Relaxed structures from a DFT study of these cases:
- a 2-atom Ta cluster on monolayer 1T-HfS2
- a single Ta adatom on monolayer 1T-HfS2
- a 3-atom Ta cluster on monolayer 1T-HfS2
- a 4-atom Ta cluster on monolayer 1T-HfS2
- a 5-atom Ta cluster on monolayer 1T-HfS2
- a 6-atom Ta cluster on monolayer 1T-HfS2

They can include metastable forms and reference structures, such as a clean host or a free molecule. Learned potentials proposed many of the starting structures, and made any amorphous part.

A slab (Hf16S32Ta, net moment 1 μB), relaxed in r2SCAN+rVV10:
49
Lattice="14.534 0 0 7.267 12.5868 0 0 0 21.4" pbc="T T F"
S 16.366 11.529 1.891
S 3.63 2.1 2.015
S 7.278 2.089 1.993
S 10.905 2.079 2.012
S 14.536 2.098 2.02
S 5.443 5.241 1.997
S 9.098 5.244 1.978
S 12.727 5.24 2.018
S 16.351 5.245 2.021
S 7.279 8.384 1.965
S 10.908 8.379 1.978
S 14.552 8.399 2.015
S 18.147 8.401 1.991
S 9.084 11.546 1.997
S 12.73 11.532 1.995
S 19.967 11.553 1.99
Hf 5.455 9.438 3.345
Hf 3.629 0.001 3.445
Hf 12.708 3.124 3.442
Hf 5.448 3.151 3.444
Hf 9.104 3.176 3.371
Hf 7.253 6.294 3.428
Hf 10.913 6.286 3.444
Hf 14.549 6.311 3.445
Hf 18.165 6.327 3.437
Hf 12.7 9.407 3.373
Hf 9.076 9.451 3.43
Hf 14.565 12.569 3.366
Hf 21.771 12.572 3.434
Hf 16.346 3.149 3.47
Hf 16.353 9.536 3.475
Hf 18.087 12.537 3.478
S 1.814 1.034 4.881
S 5.486 1.028 4.859
S 12.688 1.026 4.893
S 3.646 4.205 4.88
S 7.276 4.202 4.852
S 10.888 4.194 4.877
S 14.525 4.199 4.887
S 5.468 7.344 4.855
S 9.083 7.342 4.856
S 12.712 7.353 4.878
S 16.356 7.379 4.894
S 7.274 10.473 4.856
S 10.899 10.478 4.854
S 9.044 1.163 4.987
S 18.326 10.397 4.978
S 14.414 10.466 4.99
Ta 16.391 11.516 5.668

A slab (Hf16S32Ta), relaxed in PBEsol:
49
Lattice="14.3895 0 0 7.1948 12.4617 0 0 0 21.1873" pbc="T T F"
S 16.206 11.413 1.837
S 7.201 2.076 1.942
S 9.006 5.194 1.936
S 7.211 8.298 1.921
S 10.797 8.296 1.936
S 17.966 8.314 1.945
S 12.594 11.419 1.942
S 19.77 11.438 1.945
S 3.592 2.08 1.978
S 10.798 2.062 1.962
S 14.391 2.077 1.984
S 5.389 5.189 1.96
S 12.602 5.186 1.98
S 16.188 5.191 1.984
S 14.405 8.31 1.962
S 8.992 11.43 1.96
Hf 9.013 3.146 3.344
Hf 5.41 9.338 3.31
Hf 12.574 9.314 3.343
Hf 14.419 12.444 3.314
Hf 3.597 -0.001 3.413
Hf 5.397 3.116 3.414
Hf 12.58 3.094 3.416
Hf 16.185 3.117 3.446
Hf 7.184 6.229 3.399
Hf 10.805 6.223 3.41
Hf 14.403 6.25 3.417
Hf 17.984 6.264 3.408
Hf 8.99 9.356 3.399
Hf 16.186 9.435 3.416
Hf 17.909 12.419 3.417
Hf 21.554 12.448 3.407
S 5.442 1.012 4.834
S 7.207 4.157 4.836
S 5.414 7.279 4.835
S 8.994 7.269 4.836
S 7.195 10.364 4.835
S 10.795 10.373 4.836
S 1.797 1.02 4.861
S 12.553 1.009 4.867
S 8.95 1.145 4.949
S 3.612 4.165 4.861
S 10.778 4.152 4.86
S 14.38 4.16 4.868
S 12.585 7.282 4.86
S 16.195 7.317 4.867
S 18.135 10.299 4.941
S 14.276 10.369 4.949
Ta 16.225 11.402 5.641

A slab (Hf16S32Ta), relaxed in rev-vdW-DF2:
49
Lattice="14.5171 0 0 7.2586 12.5722 0 0 0 21.3752" pbc="T T F"
S 7.281 8.369 1.946
S 16.35 11.514 1.858
S 3.625 2.098 2.005
S 7.265 2.096 1.968
S 10.893 2.081 1.989
S 14.519 2.095 2.01
S 5.437 5.237 1.987
S 9.086 5.244 1.959
S 12.713 5.233 2.005
S 16.333 5.237 2.011
S 10.89 8.368 1.96
S 14.532 8.385 1.99
S 18.128 8.387 1.973
S 9.072 11.531 1.987
S 12.705 11.519 1.968
S 19.947 11.538 1.973
Hf 5.458 9.421 3.333
Hf 14.547 12.555 3.338
Hf 3.626 0 3.446
Hf 5.443 3.146 3.446
Hf 12.692 3.121 3.444
Hf 9.094 3.177 3.365
Hf 7.247 6.285 3.432
Hf 10.901 6.278 3.443
Hf 14.531 6.305 3.446
Hf 18.144 6.32 3.44
Hf 9.069 9.44 3.433
Hf 12.684 9.393 3.365
Hf 21.745 12.557 3.438
Hf 16.328 3.145 3.477
Hf 16.331 9.524 3.452
Hf 18.064 12.526 3.453
S 1.813 1.03 4.896
S 5.491 1.021 4.866
S 12.663 1.018 4.901
S 3.644 4.201 4.897
S 7.272 4.194 4.869
S 10.873 4.189 4.894
S 14.507 4.196 4.902
S 5.463 7.343 4.87
S 9.074 7.333 4.872
S 12.697 7.348 4.894
S 16.337 7.383 4.901
S 7.261 10.456 4.87
S 10.892 10.464 4.869
S 9.025 1.156 4.987
S 18.304 10.386 4.98
S 14.4 10.465 4.987
Ta 16.375 11.5 5.673

A slab (Hf16S32Ta2), relaxed in r2SCAN+rVV10:
50
Lattice="14.534 0 0 7.267 12.5868 0 0 0 21.4" pbc="T T F"
S 12.664 11.579 1.821
S 14.527 8.336 1.901
S 18.307 8.306 1.861
S 16.398 11.57 1.883
S 14.475 2.129 2.03
S 3.636 2.181 1.979
S 7.316 2.191 2.036
S 5.524 5.235 2.036
S 16.34 5.243 1.989
S 7.314 8.334 2.028
S 10.859 8.31 2.047
S 9.007 11.502 1.972
S 19.983 11.544 1.993
S 10.873 2.131 2.105
S 12.684 5.251 2.112
S 9.101 5.242 2.168
Hf 16.486 9.361 3.114
Hf 3.556 0.032 3.218
Hf 7.2 -0.001 3.235
Hf 12.685 9.522 3.253
Hf 16.317 3.165 3.448
Hf 3.659 6.249 3.421
Hf 14.559 6.321 3.446
Hf 5.506 9.432 3.423
Hf 18.156 12.553 3.426
Hf 14.5 0.028 3.456
Hf 5.462 3.165 3.471
Hf 9.076 9.42 3.465
Hf 9.082 3.131 3.572
Hf 12.7 3.16 3.554
Hf 7.279 6.285 3.572
Hf 10.912 6.301 3.576
S 1.811 1.049 4.82
S 16.401 7.391 4.789
S 14.816 10.304 4.758
S 18.139 10.427 4.774
S 5.289 1.02 4.874
S 12.685 1.008 4.918
S 3.61 4.208 4.891
S 14.553 4.231 4.925
S 5.42 7.359 4.901
S 7.241 10.49 4.887
S 10.84 10.651 4.875
S 9.009 0.939 4.967
S 7.232 4.169 4.999
S 10.905 4.191 5.024
S 9.085 7.388 5
S 12.777 7.458 4.966
Ta 14.144 12.207 5.944
Ta 12.823 9.934 5.967

A slab (Hf16S32Ta2, net moment 0.8 μB), relaxed in r2SCAN+rVV10:
50
Lattice="14.534 0 0 7.267 12.5868 0 0 0 21.4" pbc="T T F"
S 16.488 11.459 1.847
S 3.567 2.137 1.852
S 7.317 2.132 1.888
S 12.713 11.478 1.888
S 10.896 2.109 1.985
S 14.474 2.073 1.978
S 5.491 5.322 2.034
S 12.658 5.279 2.034
S 16.342 5.309 1.978
S 14.523 8.389 1.985
S 18.238 8.391 2.015
S 9.037 11.464 2.034
S 20.019 11.476 2.016
S 9.047 5.273 2.12
S 10.857 8.409 2.12
S 7.289 8.379 2.161
Hf 14.661 12.514 3.109
Hf 3.619 0.06 3.242
Hf 5.391 3.129 3.243
Hf 16.272 3.192 3.277
Hf 9.083 3.106 3.436
Hf 12.687 3.163 3.45
Hf 14.506 6.312 3.449
Hf 18.18 6.333 3.444
Hf 16.377 9.408 3.411
Hf 12.752 9.461 3.436
Hf 18.209 12.58 3.412
Hf 21.773 12.557 3.445
Hf 10.888 6.301 3.549
Hf 7.257 6.289 3.585
Hf 5.456 9.436 3.559
Hf 9.082 9.45 3.585
S 5.77 0.864 4.792
S 9.066 0.98 4.777
S 14.527 4.2 4.842
S 14.585 10.538 4.776
S 12.695 1.05 4.882
S 1.731 1.163 4.885
S 3.492 4.212 4.885
S 10.879 4.157 4.922
S 12.741 7.381 4.922
S 16.339 7.362 4.88
S 18.14 10.505 4.894
S 7.182 4.066 4.973
S 5.409 7.321 4.992
S 9.085 7.342 5.026
S 7.265 10.534 4.992
S 10.971 10.629 4.974
Ta 3.756 0.501 5.951
Ta 5.074 2.786 5.951

A slab (Hf16S32Ta2, net moment 0.9 μB), relaxed in r2SCAN+rVV10:
50
Lattice="14.534 0 0 7.267 12.5868 0 0 0 21.4" pbc="T T F"
S 18.303 8.313 1.841
S 14.529 8.332 1.888
S 12.648 11.578 1.853
S 16.399 11.571 1.888
S 14.473 2.133 2.039
S 3.62 2.158 1.979
S 7.308 2.176 2.03
S 5.521 5.245 2.01
S 16.337 5.24 1.987
S 7.302 8.33 2.011
S 10.854 8.317 2.031
S 9.025 11.519 1.979
S 19.981 11.552 1.987
S 10.865 2.127 2.124
S 12.674 5.261 2.124
S 9.107 5.231 2.16
Hf 16.481 9.364 3.108
Hf 12.703 9.503 3.244
Hf 14.473 12.57 3.241
Hf 3.555 0.045 3.285
Hf 5.461 3.188 3.439
Hf 3.661 6.26 3.408
Hf 14.571 6.316 3.436
Hf 5.493 9.433 3.409
Hf 9.054 9.41 3.439
Hf 18.167 12.543 3.436
Hf 14.504 0.017 3.454
Hf 16.321 3.164 3.454
Hf 9.073 3.141 3.584
Hf 12.703 3.155 3.557
Hf 7.273 6.29 3.553
Hf 10.9 6.306 3.584
S 1.811 1.052 4.849
S 16.404 7.391 4.776
S 14.858 10.301 4.795
S 18.152 10.419 4.776
S 12.695 1.008 4.926
S 5.316 1.075 4.885
S 3.623 4.217 4.881
S 14.559 4.235 4.926
S 5.424 7.357 4.889
S 7.244 10.487 4.881
S 10.811 10.593 4.886
S 8.995 0.916 4.973
S 7.228 4.176 4.987
S 10.899 4.197 5.028
S 9.081 7.386 4.988
S 12.788 7.484 4.974
Ta 14.159 12.227 5.949
Ta 12.841 9.943 5.951

A slab (Hf16S32Ta2, net moment 2 μB), relaxed in r2SCAN+rVV10:
50
Lattice="14.534 0 0 7.267 12.5868 0 0 0 21.4" pbc="T T F"
S 3.634 2.098 2.008
S 7.269 2.097 2.004
S 10.901 2.095 1.981
S 14.545 2.086 2.002
S 5.45 5.246 2.004
S 9.08 5.242 1.989
S 12.721 5.241 1.986
S 16.353 5.241 2
S 7.265 8.393 1.981
S 10.9 8.396 1.986
S 14.534 8.391 1.99
S 18.166 8.396 2
S 12.716 11.542 2
S 16.354 11.534 2.001
S 20 11.547 1.991
S 9.079 11.554 2.002
Hf 7.269 0.001 3.438
Hf 10.907 0.003 3.392
Hf 5.45 3.147 3.442
Hf 9.091 3.148 3.434
Hf 12.723 3.146 3.409
Hf 16.345 3.145 3.438
Hf 3.636 6.294 3.438
Hf 7.272 6.299 3.434
Hf 10.897 6.291 3.427
Hf 14.529 6.281 3.435
Hf 5.456 9.444 3.391
Hf 9.086 9.445 3.409
Hf 12.704 9.442 3.435
Hf 16.317 9.421 3.419
Hf 10.896 12.583 3.438
Hf 0.002 0.001 3.462
S 1.813 1.047 4.901
S 5.454 1.049 4.878
S 9.105 1.04 4.875
S 12.694 1.163 4.944
S 3.635 4.199 4.878
S 7.273 4.199 4.872
S 10.898 4.203 4.863
S 14.536 4.202 4.877
S 9.089 7.337 4.863
S 12.713 7.34 4.868
S 16.348 7.336 4.871
S 5.453 7.365 4.875
S 7.354 10.412 4.944
S 10.907 10.488 4.877
S 14.527 10.49 4.871
S 18.078 10.438 4.965
Ta 19.996 11.544 5.87
Ta 20.233 11.683 8.219

A slab (Hf16S32Ta2), relaxed in r2SCAN+rVV10:
50
Lattice="14.534 0 0 7.267 12.5868 0 0 0 21.4" pbc="T T F"
S 3.627 2.092 2.01
S 7.262 2.098 2.005
S 10.894 2.087 1.995
S 14.537 2.087 1.992
S 5.449 5.241 2.005
S 9.08 5.243 1.988
S 12.723 5.249 1.978
S 16.357 5.239 1.996
S 7.254 8.396 2.002
S 10.906 8.397 1.982
S 14.554 8.404 1.991
S 18.179 8.383 1.99
S 9.077 11.543 1.997
S 12.715 11.545 1.998
S 19.974 11.528 2.012
S 16.347 11.55 1.989
Hf 10.882 0 3.431
Hf 5.447 3.145 3.442
Hf 16.34 3.14 3.438
Hf 9.086 3.151 3.431
Hf 12.723 3.167 3.392
Hf 7.271 6.295 3.431
Hf 10.901 6.294 3.423
Hf 14.546 6.307 3.425
Hf 18.163 6.291 3.437
Hf 9.105 9.435 3.403
Hf 12.736 9.444 3.428
Hf 19.974 9.428 3.437
Hf 16.38 9.458 3.423
Hf 10.889 12.581 3.441
Hf 14.53 12.584 3.437
Hf 21.78 12.575 3.424
S 1.792 1.036 4.889
S 5.446 1.044 4.879
S 9.088 1.048 4.888
S 3.627 4.193 4.877
S 7.269 4.196 4.874
S 10.896 4.209 4.856
S 14.529 4.201 4.86
S 5.452 7.343 4.888
S 9.093 7.329 4.859
S 12.722 7.344 4.861
S 16.349 7.336 4.872
S 18.094 10.449 4.933
S 10.904 10.483 4.866
S 14.529 10.491 4.874
S 12.704 1.185 4.959
S 7.375 10.407 4.974
Ta 20.006 11.564 5.859
Ta 19.216 11.218 8.061

A slab (Hf16S32Ta2), relaxed in r2SCAN+rVV10:
50
Lattice="14.534 0 0 7.267 12.5868 0 0 0 21.4" pbc="T T F"
S 12.679 11.481 1.672
S 3.663 2.214 1.832
S 16.52 11.442 1.802
S 14.515 2.127 1.946
S 7.247 2.233 1.875
S 14.594 8.374 1.926
S 8.993 11.513 1.89
S 10.903 2.12 1.964
S 9.072 5.292 2.033
S 12.712 5.284 2.007
S 16.372 5.271 1.98
S 18.23 8.35 2.023
S 10.845 8.402 1.985
S 20.001 11.513 1.995
S 5.457 5.206 2.094
S 7.272 8.387 2.068
Hf 7.347 0.018 2.859
Hf 3.651 0.047 3.068
Hf 12.757 9.409 3.208
Hf 16.437 9.41 3.348
Hf 10.921 0.017 3.383
Hf 14.545 0.032 3.366
Hf 1.878 3.108 3.384
Hf 9.081 3.152 3.411
Hf 12.744 3.162 3.384
Hf 14.577 6.255 3.434
Hf 9.059 9.483 3.443
Hf 5.409 2.963 3.548
Hf 3.655 6.213 3.475
Hf 7.23 6.243 3.52
Hf 10.888 6.3 3.487
Hf 5.479 9.436 3.503
S 8.935 0.974 4.68
S 14.455 10.713 4.668
S 1.839 0.987 4.831
S 12.713 1.058 4.831
S 12.751 7.45 4.802
S 11.046 10.635 4.799
S 7.273 4.114 4.911
S 10.902 4.186 4.86
S 14.562 4.18 4.859
S 5.449 7.351 4.945
S 9.103 7.393 4.902
S 16.335 7.397 4.864
S 7.295 10.527 4.894
S 18.123 10.517 4.857
S 3.617 4.194 4.97
Ta 12.699 12.4 5.302
Ta 3.831 1.898 5.74
S 5.024 0.779 7.395

A slab (Hf16S32Ta2, net moment 0.5 μB), relaxed in PBEsol:
50
Lattice="14.3895 0 0 7.1948 12.4617 0 0 0 21.1873" pbc="T T F"
S 14.38 8.246 1.837
S 18.142 8.218 1.805
S 12.528 11.459 1.777
S 16.237 11.462 1.837
S 3.594 2.171 1.919
S 16.185 5.194 1.945
S 8.91 11.379 1.92
S 19.782 11.425 1.945
S 14.325 2.114 1.988
S 7.244 2.174 2
S 5.476 5.197 1.991
S 7.231 8.237 1.991
S 10.733 8.217 2.001
S 10.757 2.112 2.081
S 9.011 5.182 2.142
S 12.543 5.205 2.081
Hf 16.331 9.263 3.055
Hf 3.505 0.053 3.18
Hf 12.563 9.401 3.182
Hf 14.328 12.459 3.181
Hf 14.358 0.017 3.412
Hf 16.158 3.134 3.412
Hf 5.404 3.153 3.43
Hf 3.63 6.191 3.394
Hf 14.424 6.25 3.397
Hf 5.446 9.337 3.394
Hf 8.964 9.32 3.43
Hf 17.987 12.422 3.397
Hf 12.582 3.121 3.522
Hf 8.992 3.11 3.567
Hf 7.204 6.226 3.56
Hf 10.797 6.236 3.567
S 16.231 7.341 4.746
S 14.686 10.213 4.739
S 17.946 10.312 4.746
S 1.803 1.036 4.797
S 5.237 1.005 4.828
S 10.741 10.539 4.829
S 8.907 0.894 4.948
S 12.568 0.994 4.897
S 3.579 4.169 4.87
S 14.417 4.196 4.897
S 5.36 7.29 4.892
S 12.673 7.416 4.948
S 7.172 10.393 4.87
S 7.151 4.122 4.989
S 10.801 4.149 5.015
S 8.999 7.323 4.989
Ta 12.701 9.818 5.902
Ta 14.036 12.13 5.901

A slab (Hf16S32Ta2, net moment 0.4 μB), relaxed in rev-vdW-DF2:
50
Lattice="14.5171 0 0 7.2586 12.5722 0 0 0 21.3752" pbc="T T F"
S 18.295 8.296 1.833
S 12.639 11.561 1.821
S 3.624 2.181 1.949
S 14.513 8.331 1.874
S 8.996 11.486 1.949
S 16.374 11.553 1.874
S 14.456 2.131 2.007
S 7.302 2.179 2.029
S 5.52 5.242 2.01
S 16.326 5.24 1.968
S 7.294 8.314 2.01
S 10.838 8.303 2.029
S 19.956 11.528 1.969
S 10.852 2.127 2.096
S 12.658 5.253 2.096
S 9.094 5.226 2.156
Hf 16.476 9.345 3.096
Hf 3.538 0.052 3.227
Hf 12.682 9.489 3.234
Hf 14.455 12.561 3.232
Hf 14.484 0.02 3.441
Hf 16.298 3.161 3.44
Hf 3.659 6.246 3.42
Hf 14.549 6.307 3.427
Hf 5.494 9.423 3.421
Hf 18.145 12.534 3.427
Hf 12.691 3.15 3.541
Hf 5.453 3.182 3.452
Hf 9.044 9.401 3.452
Hf 9.071 3.135 3.587
Hf 7.27 6.28 3.576
Hf 10.894 6.293 3.587
S 1.809 1.051 4.837
S 16.377 7.392 4.785
S 14.834 10.293 4.812
S 18.119 10.408 4.785
S 5.274 1.038 4.881
S 12.68 1.008 4.927
S 3.61 4.207 4.897
S 14.54 4.23 4.927
S 5.413 7.351 4.915
S 7.235 10.486 4.897
S 10.812 10.629 4.881
S 9 0.916 4.979
S 7.217 4.162 5.013
S 10.897 4.186 5.037
S 9.077 7.384 5.013
S 12.78 7.463 4.979
Ta 12.806 9.925 5.959
Ta 14.139 12.234 5.958

A slab (Hf16S32Ta2, net moment 0.5 μB), relaxed in PBEsol:
50
Lattice="14.3895 0 0 7.1948 12.4617 0 0 0 21.1873" pbc="T T F"
S 10.789 2.07 1.943
S 14.399 2.069 1.945
S 12.593 5.187 1.937
S 7.19 8.313 1.948
S 10.793 8.307 1.934
S 14.386 8.304 1.934
S 3.597 2.078 1.959
S 7.199 2.077 1.959
S 5.398 5.2 1.961
S 8.987 5.189 1.952
S 16.194 5.189 1.953
S 17.99 8.312 1.952
S 8.991 11.433 1.955
S 12.59 11.429 1.95
S 16.19 11.427 1.955
S 19.791 11.433 1.985
Hf 0.024 0.019 3.4
Hf 10.772 0.015 3.381
Hf 5.397 3.115 3.398
Hf 9 3.121 3.405
Hf 12.594 3.123 3.38
Hf 16.184 3.12 3.404
Hf 7.199 6.236 3.408
Hf 10.793 6.221 3.391
Hf 14.386 6.217 3.394
Hf 17.985 6.232 3.407
Hf 5.396 9.337 3.367
Hf 9.021 9.331 3.378
Hf 12.586 9.349 3.393
Hf 16.15 9.322 3.375
Hf 10.793 12.458 3.401
Hf 14.387 12.459 3.403
S 10.793 4.163 4.85
S 9.002 7.266 4.847
S 12.589 7.266 4.834
S 16.18 7.265 4.846
S 14.377 10.38 4.847
S 1.799 1.038 4.866
S 5.396 1.04 4.851
S 8.998 1.034 4.859
S 12.586 1.148 4.913
S 3.598 4.155 4.852
S 7.197 4.156 4.851
S 14.392 4.163 4.854
S 5.395 7.285 4.856
S 7.298 10.323 4.926
S 17.872 10.324 4.933
S 10.805 10.381 4.85
Ta 19.781 11.413 5.826
Ta 19.826 11.672 8.129

A slab (Hf16S32Ta2, net moment 0.5 μB), relaxed in rev-vdW-DF2:
50
Lattice="14.5171 0 0 7.2586 12.5722 0 0 0 21.3752" pbc="T T F"
S 3.632 2.098 1.988
S 7.262 2.097 1.99
S 10.881 2.09 1.967
S 14.529 2.09 1.967
S 5.446 5.244 1.992
S 9.067 5.236 1.983
S 12.704 5.235 1.966
S 16.337 5.236 1.982
S 7.254 8.383 1.972
S 10.892 8.379 1.963
S 14.511 8.376 1.963
S 18.149 8.382 1.975
S 9.075 11.536 1.975
S 12.703 11.53 1.979
S 16.331 11.53 1.978
S 19.965 11.535 2.005
Hf 0.025 0.017 3.422
Hf 10.868 0.014 3.409
Hf 5.445 3.143 3.435
Hf 9.079 3.148 3.438
Hf 12.704 3.149 3.403
Hf 16.328 3.148 3.433
Hf 7.262 6.291 3.442
Hf 10.887 6.275 3.428
Hf 14.515 6.272 3.43
Hf 18.145 6.288 3.44
Hf 5.444 9.421 3.39
Hf 9.101 9.414 3.401
Hf 12.698 9.433 3.429
Hf 16.294 9.407 3.398
Hf 10.889 12.569 3.431
Hf 14.515 12.57 3.436
S 1.812 1.046 4.898
S 5.444 1.048 4.888
S 9.082 1.041 4.895
S 12.699 1.155 4.941
S 3.629 4.193 4.889
S 7.261 4.194 4.89
S 10.89 4.196 4.886
S 14.517 4.197 4.887
S 9.081 7.334 4.883
S 12.701 7.331 4.873
S 16.324 7.331 4.88
S 5.443 7.354 4.891
S 10.898 10.473 4.884
S 14.507 10.472 4.881
S 7.359 10.419 4.951
S 18.034 10.416 4.962
Ta 19.955 11.515 5.876
Ta 20.004 11.773 8.19

A slab (Hf16S32Ta3, net moment 1 μB), relaxed in r2SCAN+rVV10:
51
Lattice="14.534 0 0 7.267 12.5868 0 0 0 21.4" pbc="T T F"
S 3.643 2.028 1.835
S 7.349 2.105 1.971
S 14.45 2.107 1.968
S 5.481 5.273 1.96
S 16.327 5.282 1.952
S 7.265 8.395 2.002
S 10.902 8.358 2.04
S 14.54 8.4 2.002
S 18.168 8.392 1.979
S 9.055 11.513 1.952
S 12.751 11.514 1.952
S 16.394 11.555 2.007
S 19.937 11.551 2.007
S 10.9 2.141 2.106
S 9.087 5.24 2.081
S 12.712 5.233 2.078
Hf 3.632 0.009 3.328
Hf 5.47 3.123 3.289
Hf 16.338 3.135 3.27
Hf 3.639 6.242 3.434
Hf 7.261 6.301 3.412
Hf 14.528 6.312 3.393
Hf 16.387 9.444 3.409
Hf 19.954 9.432 3.41
Hf 9.074 9.453 3.44
Hf 12.719 9.46 3.443
Hf 7.268 12.582 3.406
Hf 14.535 12.579 3.416
Hf 9.082 3.132 3.54
Hf 12.715 3.132 3.537
Hf 10.893 6.309 3.533
Hf 18.169 12.577 3.5
S 3.629 3.809 4.747
S 5.44 1.049 4.802
S 1.819 1.055 4.79
S 10.898 10.522 4.84
S 9.047 1.042 4.932
S 12.755 1.042 4.929
S 9.046 7.36 4.916
S 12.756 7.357 4.908
S 16.341 7.461 4.938
S 7.268 10.509 4.854
S 14.531 10.506 4.863
S 18.166 10.497 4.91
S 7.199 4.235 4.995
S 10.901 4.212 4.966
S 14.612 4.236 4.984
S 5.455 7.468 4.952
Ta 5.002 5.335 5.925
Ta 16.808 5.343 5.929
Ta 18.184 6.353 7.839

A slab (Hf16S32Ta3, net moment 1 μB), relaxed in r2SCAN+rVV10:
51
Lattice="14.534 0 0 7.267 12.5868 0 0 0 21.4" pbc="T T F"
S 10.897 1.988 1.922
S 3.677 2.071 1.899
S 7.223 2.073 1.902
S 12.724 5.248 1.931
S 8.988 5.297 1.923
S 12.716 11.589 1.899
S 14.507 2.021 1.969
S 5.456 5.294 2.045
S 16.416 5.311 1.953
S 10.82 8.407 1.968
S 14.624 8.415 1.951
S 16.396 11.518 2.045
S 9.04 11.513 2.058
S 7.253 8.4 2.163
S 18.189 8.404 2.154
S 19.985 11.521 2.163
Hf 1.874 3.125 3.229
Hf 12.727 9.497 3.229
Hf 9.096 3.154 3.256
Hf 12.644 3.156 3.313
Hf 10.872 6.228 3.314
Hf 14.497 6.275 3.332
Hf 3.639 0.001 3.405
Hf 7.28 0.035 3.399
Hf 5.488 3.14 3.4
Hf 0.021 0.023 3.521
Hf 10.862 0.018 3.529
Hf 3.643 6.261 3.512
Hf 7.264 6.252 3.529
Hf 9.115 9.447 3.522
Hf 16.327 9.465 3.512
Hf 5.457 9.444 3.623
S 1.874 1.095 4.847
S 5.453 1.05 4.837
S 3.622 4.127 4.836
S 14.744 4.104 4.831
S 12.744 7.572 4.831
S 10.969 10.515 4.848
S 14.469 10.513 4.836
S 9.028 1.077 4.862
S 7.264 4.133 4.863
S 10.665 4.059 4.854
S 12.71 1.192 4.991
S 5.451 7.293 4.997
S 9.205 7.265 4.991
S 16.266 7.293 4.993
S 7.313 10.516 4.999
S 18.125 10.514 4.996
Ta 12.732 3.752 6.123
Ta 11.437 5.999 6.123
Ta 14.141 6.066 6.136

A slab (Hf16S32Ta3, net moment 1 μB), relaxed in r2SCAN+rVV10:
51
Lattice="14.534 0 0 7.267 12.5868 0 0 0 21.4" pbc="T T F"
S 5.531 5.236 1.829
S 16.27 5.234 1.826
S 18.169 8.391 1.832
S 7.263 8.384 1.918
S 10.898 8.36 1.93
S 14.533 8.387 1.907
S 3.634 2.122 2.001
S 9.09 5.18 2.025
S 12.707 5.179 2.02
S 9.072 11.572 1.953
S 12.727 11.574 1.95
S 16.393 11.557 2.02
S 19.942 11.552 2.027
S 10.9 2.101 2.131
S 7.253 2.174 2.084
S 14.549 2.173 2.084
Hf 3.632 6.219 3.128
Hf 7.252 6.267 3.34
Hf 14.546 6.267 3.329
Hf 5.438 9.416 3.344
Hf 9.087 9.449 3.349
Hf 12.713 9.45 3.343
Hf 16.361 9.423 3.327
Hf 0.029 0.037 3.415
Hf 3.633 0.032 3.411
Hf 7.236 0.038 3.414
Hf 10.9 6.302 3.434
Hf 10.902 0.005 3.51
Hf 9.053 3.145 3.538
Hf 12.748 3.144 3.535
Hf 1.95 3.263 3.493
Hf 5.318 3.262 3.491
S 9.089 7.363 4.812
S 12.717 7.363 4.806
S 7.265 10.473 4.803
S 10.902 10.471 4.796
S 14.538 10.47 4.796
S 1.812 1.019 4.867
S 5.455 1.017 4.867
S 9.061 1.02 4.934
S 12.738 1.021 4.935
S 10.901 4.231 4.934
S 18.163 10.38 4.943
S 7.215 4.262 4.998
S 14.585 4.266 4.994
S 15.928 7.551 5.046
S 5.888 7.555 5.073
S 3.635 3.55 5.441
Ta 5.047 5.444 5.713
Ta 16.753 5.442 5.71
Ta 18.17 7.902 5.669

A slab (Hf16S32Ta3, net moment 1 μB), relaxed in r2SCAN+rVV10:
51
Lattice="14.534 0 0 7.267 12.5868 0 0 0 21.4" pbc="T T F"
S 18.176 8.364 1.948
S 20.011 11.543 1.949
S 16.326 11.552 1.88
S 3.61 2.112 2.02
S 7.264 2.126 1.954
S 10.96 2.147 1.991
S 5.453 5.247 1.985
S 9.12 5.261 1.991
S 14.522 8.316 1.99
S 7.238 8.407 2.02
S 10.905 8.351 1.99
S 9.083 11.535 1.982
S 12.691 11.526 1.954
S 14.524 2.116 2.071
S 12.754 5.222 2.085
S 16.331 5.244 2.07
Hf 10.914 0.007 3.292
Hf 16.352 9.425 3.291
Hf 7.266 0 3.353
Hf 5.461 3.148 3.434
Hf 9.079 3.139 3.415
Hf 3.647 6.292 3.384
Hf 7.298 6.309 3.378
Hf 9.088 9.405 3.374
Hf 12.722 9.447 3.416
Hf 7.275 12.575 3.381
Hf 10.906 12.578 3.433
Hf 1.837 3.135 3.511
Hf 12.72 3.169 3.535
Hf 10.899 6.294 3.494
Hf 14.513 6.278 3.53
Hf 19.884 9.496 3.51
S 5.47 1.037 4.843
S 9.075 1.048 4.802
S 7.28 4.194 4.847
S 10.908 10.478 4.846
S 14.53 10.496 4.803
S 17.83 10.685 4.82
S 1.81 1.01 4.898
S 3.664 4.221 4.899
S 10.874 4.178 4.922
S 5.54 7.241 4.95
S 9.09 7.34 4.888
S 12.721 7.374 4.921
S 7.401 10.462 4.948
S 12.711 0.991 5.007
S 14.555 4.185 4.97
S 16.399 7.377 5.006
Ta 18.424 8.657 5.895
Ta 19.885 11.182 5.895
Ta 19.495 9.726 7.93
